Relaxed surfaces of CuSb (P63/mmc)

Miller indices refer to the conventional cell with roughly a = 4.2 Å, c = 5.1 Å. A slab's termination, or an adsorbate's site, needn't be the most stable one. Unless it was free, the lattice is the bulk crystal's, which may come from another functional.

A (10-10) slab (8 Cu and 8 Sb atoms), relaxed in PBEsol:
16
Lattice="4.1578 0 0 0 5.0322 0 0 0 27.4828" pbc="T T F"
Sb 0 3.774 7.275
Cu 2.079 2.547 8.417
Cu 2.079 5.001 8.417
Sb 0 1.258 9.305
Sb 2.079 3.774 10.873
Cu 0 0.002 11.924
Cu 0 2.514 11.924
Sb 2.079 1.258 13.035
Sb 0 3.774 14.448
Cu 2.079 2.518 15.559
Cu 2.079 5.03 15.559
Sb 0 1.258 16.61
Sb 2.079 3.774 18.178
Cu 0 0.031 19.066
Cu 0 2.485 19.066
Sb 2.079 1.258 20.208

A (11-22) slab (14 Cu and 14 Sb atoms), relaxed in PBEsol with the first 10 atoms held:
28
Lattice="6.5276 0 0 0 7.2015 0 0 0 25.4984" pbc="T T F"
Sb 4.849 4.801 11.147
Sb 1.585 6.001 11.147
Cu 5.819 0 11.948
Cu 2.555 3.601 11.948
Sb 3.525 1.2 12.749
Sb 0.261 2.401 12.749
Cu 1.231 0 13.551
Cu 4.495 3.601 13.551
Sb 2.201 4.801 14.352
Sb 5.465 6.001 14.352
Sb 1.16 4.494 7.781
Sb 3.808 5.892 7.764
Cu 5.1 3.764 8.713
Cu 1.836 0.02 8.845
Cu 6.132 6.035 9.151
Sb 6.136 1.408 9.398
Sb 2.825 2.483 9.382
Cu 3.954 7.16 10.221
Cu 0.61 3.68 10.348
Cu 6.44 3.68 15.15
Cu 3.095 7.16 15.278
Sb 0.914 1.408 16.1
Sb 4.224 2.483 16.116
Cu 0.918 6.035 16.347
Cu 5.214 0.02 16.654
Cu 1.95 3.764 16.786
Sb 5.89 4.494 17.718
Sb 3.242 5.892 17.734

A (11-21) slab (28 Cu and 28 Sb atoms), relaxed in PBEsol:
56
Lattice="7.2015 0 0 0 10.8894 0 0 0 27.7298" pbc="T T F"
Sb 5.865 8.333 7.409
Sb 4.713 0.249 7.91
Cu 3.618 7.163 7.949
Sb 1.338 5.911 8.13
Cu 7.164 10.203 8.734
Sb 6.019 3.793 8.768
Cu 3.627 4.819 8.795
Sb 2.43 9.204 8.934
Cu 3.812 2.478 9.634
Cu 0.106 7.822 9.564
Cu 6.067 1.305 9.842
Sb 1.451 1.303 9.852
Sb 4.948 6.679 10.085
Cu 3.766 0.075 10.475
Cu 0.073 5.5 10.487
Sb 2.378 4.308 11.009
Sb 6.036 9.684 11.083
Cu 7.155 3.15 11.264
Cu 3.598 8.622 11.4
Sb 1.266 7.448 11.931
Sb 4.812 2.031 12.089
Cu 0.099 0.868 12.277
Cu 3.635 6.296 12.46
Sb 2.452 10.6 12.843
Sb 6.016 5.068 12.87
Cu 0.028 9.454 13.352
Cu 3.569 3.996 13.468
Sb 1.196 2.782 13.84
Sb 4.797 8.275 13.889
Cu 7.169 7.061 14.262
Cu 3.628 1.603 14.377
Sb 6.053 0.457 14.887
Sb 2.415 5.989 14.859
Cu 0.034 4.761 15.27
Cu 3.7 10.189 15.453
Sb 1.211 9.026 15.64
Sb 4.867 3.609 15.799
Cu 7.199 2.435 16.33
Cu 3.555 7.907 16.466
Sb 2.435 1.373 16.646
Sb 5.979 6.749 16.721
Cu 3.673 5.557 17.243
Cu 0.165 0.093 17.254
Sb 1.347 4.378 17.645
Cu 2.466 9.752 17.888
Sb 5.052 9.754 17.878
Cu 0.211 8.579 18.096
Cu 3.707 3.235 18.166
Sb 6.031 1.853 18.796
Cu 0.026 6.238 18.935
Cu 3.563 0.854 18.995
Sb 2.418 7.264 18.962
Sb 4.939 5.146 19.6
Cu 0.017 3.894 19.78
Sb 1.112 10.808 19.819
Sb 2.264 2.724 20.321

A (10-11) slab (20 Cu and 20 Sb atoms), relaxed in PBEsol:
40
Lattice="6.5276 0 0 -2.6483 7.8826 0 0 0 28.9216" pbc="T T F"
Cu 3.665 7.729 7.803
Sb 2.806 3.144 8.405
Sb 1.326 7.017 8.38
Sb -1.677 5.738 8.735
Cu 1.878 0.61 8.776
Sb -0.335 2.155 8.779
Cu 0.606 4.54 8.768
Cu 3.866 1.313 10.08
Cu 2.534 5.235 10.136
Sb 1.528 0.53 11.361
Sb 0.239 4.471 11.42
Cu 5.828 1.972 11.476
Cu 4.519 5.905 11.461
Sb 2.206 7.33 11.732
Sb 3.528 3.366 11.773
Cu 1.224 2.582 13.014
Cu -0.115 6.556 13.008
Sb 5.434 1.835 14.228
Sb 4.113 5.777 14.242
Cu 1.853 7.203 14.435
Cu 3.164 3.255 14.487
Sb 2.231 0.74 14.694
Sb 0.905 4.681 14.68
Cu 5.132 3.902 15.914
Cu 3.793 7.876 15.908
Sb 1.489 7.092 17.149
Sb 2.811 3.128 17.19
Cu 1.837 0.604 17.446
Cu 0.499 4.553 17.461
Sb -1.749 5.987 17.502
Sb -0.39 2.046 17.56
Cu 3.799 1.262 18.841
Cu 2.483 5.223 18.786
Sb 1.472 0.42 20.143
Cu 5.788 1.965 20.146
Sb 0.167 4.72 20.187
Cu 4.411 5.918 20.154
Sb 3.691 3.441 20.542
Sb 2.211 7.314 20.516
Cu 1.352 2.729 21.118
